Relaxed crystal structures

NaCuZrS3 (Cmcm), relaxed in r2SCAN:
{"group": "Cmcm", "cell": {"a": 3.704, "b": 12.961, "c": 9.783}, "sites": [["Na", "4c", 0, 0.2501, 0.25], ["Cu", "4c", 0, 0.5302, 0.25], ["Zr", "4a", 0, 0, 0], ["S", "4c", 0, 0.9228, 0.25], ["S", "8f", 0, 0.3692, 0.5604]]}

BaCuScS3 (Cmcm), relaxed in r2SCAN:
{"group": "Cmcm", "cell": {"a": 3.894, "b": 13.444, "c": 9.805}, "sites": [["Ba", "4c", 0, 0.256, 0.25], ["Cu", "4c", 0, 0.5329, 0.25], ["Sc", "4a", 0, 0, 0], ["S", "4c", 0, 0.9375, 0.25], ["S", "8f", 0, 0.3732, 0.5544]]}

KCuHfS3 (Cmcm), relaxed in r2SCAN:
{"group": "Cmcm", "cell": {"a": 3.724, "b": 14.108, "c": 9.748}, "sites": [["K", "4c", 0, 0.2557, 0.25], ["Cu", "4c", 0, 0.5358, 0.25], ["Hf", "4a", 0, 0, 0], ["S", "4c", 0, 0.9378, 0.25], ["S", "8f", 0, 0.3795, 0.5516]]}

CsCuHfS3 (Cmcm), relaxed in r2SCAN:
{"group": "Cmcm", "cell": {"a": 3.757, "b": 15.515, "c": 9.803}, "sites": [["Cs", "4c", 0, 0.2577, 0.25], ["Cu", "4c", 0, 0.5351, 0.25], ["Hf", "4a", 0, 0, 0], ["S", "4c", 0, 0.9467, 0.25], ["S", "8f", 0, 0.3906, 0.5496]]}

Cs2HfS3 (C2/m), no spin, relaxed in r2SCAN:
{"group": "C2/m", "cell": {"a": 7.168, "b": 12.431, "c": 8.484, "beta": 107.28}, "sites": [["Hf", "4g", 0, 0.1673, 0], ["Cs", "2b", 0, 0.5, 0], ["Cs", "2c", 0, 0, 0.5], ["Cs", "4h", 0, 0.3508, 0.5], ["S", "4i", 0.1518, 0, 0.178], ["S", "8j", 0.271, 0.2939, 0.1823]]}

KCuThS3 (Cmcm), relaxed in r2SCAN:
{"group": "Cmcm", "cell": {"a": 4.085, "b": 13.934, "c": 10.597}, "sites": [["K", "4c", 0, 0.2557, 0.25], ["Cu", "4c", 0, 0.5315, 0.25], ["Th", "4a", 0, 0, 0], ["S", "4c", 0, 0.9363, 0.25], ["S", "8f", 0, 0.3747, 0.5699]]}

SrCuScS3 (Cmcm), relaxed in r2SCAN:
{"group": "Cmcm", "cell": {"a": 3.827, "b": 12.907, "c": 9.743}, "sites": [["Sr", "4c", 0, 0.2522, 0.25], ["Cu", "4c", 0, 0.5292, 0.25], ["Sc", "4a", 0, 0, 0], ["S", "4c", 0, 0.9276, 0.25], ["S", "8f", 0, 0.368, 0.5587]]}

RbCuZrS3 (Cmcm), relaxed in r2SCAN:
{"group": "Cmcm", "cell": {"a": 3.766, "b": 14.741, "c": 9.831}, "sites": [["Rb", "4c", 0, 0.2571, 0.25], ["Cu", "4c", 0, 0.5347, 0.25], ["Zr", "4a", 0, 0, 0], ["S", "4c", 0, 0.9418, 0.25], ["S", "8f", 0, 0.384, 0.5528]]}

TlCuHfS3 (Cmcm), relaxed in r2SCAN:
{"group": "Cmcm", "cell": {"a": 3.703, "b": 14.249, "c": 9.76}, "sites": [["Tl", "4c", 0, 0.2578, 0.25], ["Cu", "4c", 0, 0.5399, 0.25], ["Hf", "4a", 0, 0, 0], ["S", "4c", 0, 0.941, 0.25], ["S", "8f", 0, 0.3795, 0.5486]]}
